Relaxed structures: KTaO3/K0.5Na0.5Ta0.25Sb0.75O3 on NdScO3(001)

Each layer is strained to the substrate's lattice, and an alloy is one ordered cell. In a superlattice, the layers' middles were held while the interfaces relaxed.

Bulk K0.5Na0.5Ta0.25Sb0.75O3, strained in its (001) plane, started from a⁻a⁻c⁻ tilts (K0.5Na0.5Ta0.25Sb0.75O3), relaxed in r2SCAN:
{"group": "P2/m", "cell": {"a": 5.683, "b": 5.683, "c": 7.784, "beta": 90.08}, "sites": [["K", "2m", 0.4979, 0, 0.7496], ["Na", "2n", 0.0019, 0.5, 0.7447], ["O", "2m", 0.0305, 0, 0.7492], ["O", "2n", 0.4447, 0.5, 0.7494], ["O", "4o", 0.2454, 0.2551, 0.4764], ["O", "4o", 0.2473, 0.2525, 0.0177], ["Sb", "1c", 0, 0, 0.5], ["Sb", "1e", 0.5, 0.5, 0], ["Sb", "1h", 0.5, 0.5, 0.5], ["Ta", "1a", 0, 0, 0]]}

A superlattice of the two layers (18 K, 6 Na, 72 O, 8 Sb and 16 Ta atoms), relaxed in r2SCAN:
120
Lattice="5.683 0 0 0 5.683 0 0.0272 0.0048 47.2768" pbc="T T T"
O 4.27 1.43 0.023
O 4.27 4.255 0.024
O 0.108 0.002 1.947
K 2.844 0.001 1.939
Na 0.009 2.842 2.026
O 2.706 2.842 1.951
O 4.296 1.446 3.755
O 4.302 4.234 3.753
Sb 0.005 0.001 3.89
Sb 2.857 2.843 3.898
O 1.4 1.456 4.024
O 1.406 4.235 4.022
K 2.86 0.002 5.828
O 5.541 0 5.832
O 3.138 2.844 5.837
Na 5.673 2.844 5.793
O 1.415 1.437 7.646
O 1.415 4.25 7.647
Ta 0.01 0.002 7.784
Sb 2.851 2.843 7.784
O 4.288 1.437 7.922
O 4.288 4.25 7.923
O 0.187 0.003 9.737
K 2.842 0.002 9.734
O 2.539 2.843 9.735
Na 0.021 2.842 9.773
O 4.3 1.449 11.493
O 4.306 4.233 11.491
Sb 0.015 0.003 11.676
Sb 2.856 2.844 11.676
O 1.407 1.456 11.861
O 1.413 4.239 11.86
K 2.871 0.004 13.619
O 5.526 0.002 13.616
Na 0.008 2.846 13.58
O 3.174 2.845 13.617
O 1.427 1.438 15.446
O 1.427 4.251 15.447
Ta 0.015 0.003 15.574
Sb 2.865 2.845 15.569
O 4.298 1.437 15.698
O 4.298 4.252 15.7
O 0.158 0.005 17.53
K 2.852 0.003 17.534
O 2.597 2.844 17.524
Na 0.051 2.844 17.571
O 4.307 1.452 19.356
O 4.315 4.23 19.354
Sb 0.025 0.004 19.478
Sb 2.857 2.845 19.469
O 1.41 1.455 19.603
O 1.419 4.244 19.601
Na 0.02 2.847 21.343
K 2.867 0.004 21.433
O 5.614 0.002 21.425
O 2.993 2.846 21.421
Ta 0.015 0.004 23.398
O 1.443 1.433 23.358
O 4.293 1.426 23.431
Ta 2.869 2.846 23.393
O 1.443 4.258 23.359
O 4.292 4.266 23.432
O 0.052 0.004 25.382
K 2.866 0.004 25.38
K 0.029 2.846 25.374
O 2.849 2.845 25.38
Ta 0.029 0.004 27.374
O 1.449 1.425 27.38
O 4.29 1.425 27.366
Ta 2.868 2.846 27.372
O 1.449 4.267 27.38
O 4.29 4.267 27.366
O 0.025 0.005 29.365
K 2.87 0.005 29.364
K 0.027 2.846 29.364
O 2.872 2.846 29.364
Ta 0.027 0.005 31.357
O 1.448 1.425 31.357
O 4.29 1.426 31.356
Ta 2.869 2.846 31.357
O 1.448 4.267 31.357
O 4.289 4.267 31.356
O 0.027 0.005 33.347
K 2.869 0.004 33.347
K 0.027 2.846 33.347
O 2.869 2.846 33.347
Ta 0.027 0.005 35.337
O 1.448 1.425 35.336
O 4.29 1.426 35.337
Ta 2.869 2.846 35.337
O 1.448 4.267 35.336
O 4.289 4.267 35.337
O 0.027 0.005 37.327
K 2.869 0.005 37.327
K 0.027 2.847 37.327
O 2.869 2.846 37.327
Ta 0.027 0.005 39.314
O 1.448 1.426 39.313
O 4.289 1.426 39.316
Ta 2.868 2.847 39.315
O 1.448 4.267 39.313
O 4.289 4.267 39.316
O 0.032 0.005 41.302
K 2.868 0.005 41.302
K 0.028 2.847 41.303
O 2.864 2.847 41.303
Ta 0.026 0.005 43.288
O 1.448 1.426 43.298
O 4.289 1.426 43.281
Ta 2.87 2.847 43.29
O 1.448 4.268 43.298
O 4.289 4.268 43.281
K 2.872 0.006 45.277
O 5.683 0.005 45.276
K 0.026 2.847 45.284
O 2.893 2.847 45.278
O 1.447 1.427 47.218
O 1.447 4.268 47.219
Ta 0.038 0.006 47.256
Ta 2.866 2.847 47.261
